Relaxed crystal structures

Sc8ZrN6 (R-3), relaxed in r2SCAN:
{"group": "R-3", "cell": {"a": 5.575, "c": 23.778}, "sites": [["Sc", "6c", 0, 0, 0.3334], ["Sc", "18f", 0.0003, 0.3359, 0.8953], ["Zr", "3a", 0, 0, 0], ["N", "18f", 0.0001, 0.3338, 0.0566]]}

Sc2HgN (P63/mmc), relaxed in r2SCAN:
{"group": "P6_3/mmc", "cell": {"a": 3.262, "c": 14.475}, "sites": [["Sc", "4f", "1/3", "2/3", 0.5848], ["Hg", "2c", "1/3", "2/3", 0.25], ["N", "2a", 0, 0, 0]]}

Sc2In2N (R-3m), relaxed in r2SCAN:
{"group": "R-3m", "cell": {"a": 3.291, "c": 30.354}, "sites": [["Sc", "6c", 0, 0, 0.2945], ["In", "6c", 0, 0, 0.4537], ["N", "3a", 0, 0, 0]]}
